Relaxed crystal structures

Ta3Ir5 (Cmmm), relaxed in PBE:
{"group": "Cmmm", "cell": {"a": 7.791, "b": 8.09, "c": 3.987}, "sites": [["Ir", "2a", 0, 0, 0], ["Ir", "4e", 0.25, 0.25, 0], ["Ir", "4h", 0.2578, 0, 0.5], ["Ta", "2b", 0.5, 0, 0], ["Ta", "4j", 0, 0.2291, 0.5]]}

OsIr3Be4 (Cmmm), relaxed in PBE:
{"group": "Cmmm", "cell": {"a": 5.605, "b": 7.921, "c": 3.96}, "sites": [["Os", "2a", 0, 0, 0], ["Be", "4e", 0.25, 0.25, 0], ["Be", "4h", 0.2582, 0, 0.5], ["Ir", "2b", 0.5, 0, 0], ["Ir", "4j", 0, 0.2439, 0.5]]}

Ir3Be5 (Cmmm), relaxed in PBE:
{"group": "Cmmm", "cell": {"a": 5.749, "b": 7.417, "c": 3.892}, "sites": [["Be", "2a", 0, 0, 0], ["Be", "4e", 0.25, 0.25, 0], ["Be", "4h", 0.2852, 0, 0.5], ["Ir", "2b", 0.5, 0, 0], ["Ir", "4j", 0, 0.2218, 0.5]]}

Ir3Be4B (Cmmm), relaxed in PBE:
{"group": "Cmmm", "cell": {"a": 6.699, "b": 6.864, "c": 3.609}, "sites": [["B", "2a", 0, 0, 0], ["Be", "4e", 0.25, 0.25, 0], ["Be", "4h", 0.2911, 0, 0.5], ["Ir", "2b", 0.5, 0, 0], ["Ir", "4j", 0, 0.1953, 0.5]]}

Co3IrBe4 (Cmmm), relaxed in PBE:
{"group": "Cmmm", "cell": {"a": 5.322, "b": 7.52, "c": 3.75}, "sites": [["Ir", "2a", 0, 0, 0], ["Be", "4e", 0.25, 0.25, 0], ["Be", "4h", 0.2616, 0, 0.5], ["Co", "2b", 0.5, 0, 0], ["Co", "4j", 0, 0.2524, 0.5]]}

Ta2Os3Ir3 (Cmmm), relaxed in PBE:
{"group": "Cmmm", "cell": {"a": 7.833, "b": 7.845, "c": 3.934}, "sites": [["Ir", "2a", 0, 0, 0], ["Os", "4e", 0.25, 0.25, 0], ["Ir", "4h", 0.2506, 0, 0.5], ["Os", "2b", 0.5, 0, 0], ["Ta", "4j", 0, 0.2517, 0.5]]}

Ir4Be3B (Cmmm), relaxed in PBE:
{"group": "Cmmm", "cell": {"a": 5.573, "b": 7.86, "c": 3.922}, "sites": [["B", "2a", 0, 0, 0], ["Ir", "4e", 0.25, 0.25, 0], ["Ir", "4h", 0.2395, 0, 0.5], ["Be", "2b", 0.5, 0, 0], ["Be", "4j", 0, 0.2628, 0.5]]}

Rh2Ir2Be3B (Cmmm), relaxed in PBE:
{"group": "Cmmm", "cell": {"a": 5.558, "b": 7.893, "c": 3.868}, "sites": [["B", "2a", 0, 0, 0], ["Rh", "4e", 0.25, 0.25, 0], ["Ir", "4h", 0.238, 0, 0.5], ["Be", "2b", 0.5, 0, 0], ["Be", "4j", 0, 0.2653, 0.5]]}

Ni2Ir2Be3B (Cmmm), relaxed in PBE:
{"group": "Cmmm", "cell": {"a": 5.555, "b": 7.59, "c": 3.715}, "sites": [["B", "2a", 0, 0, 0], ["Ni", "4e", 0.25, 0.25, 0], ["Ir", "4h", 0.2404, 0, 0.5], ["Be", "2b", 0.5, 0, 0], ["Be", "4j", 0, 0.2597, 0.5]]}

Ni2Ir2Be3B (Cmmm), relaxed in PBE:
{"group": "Cmmm", "cell": {"a": 5.566, "b": 7.465, "c": 3.766}, "sites": [["B", "2a", 0, 0, 0], ["Ir", "4e", 0.25, 0.25, 0], ["Ni", "4h", 0.2262, 0, 0.5], ["Be", "2b", 0.5, 0, 0], ["Be", "4j", 0, 0.2698, 0.5]]}
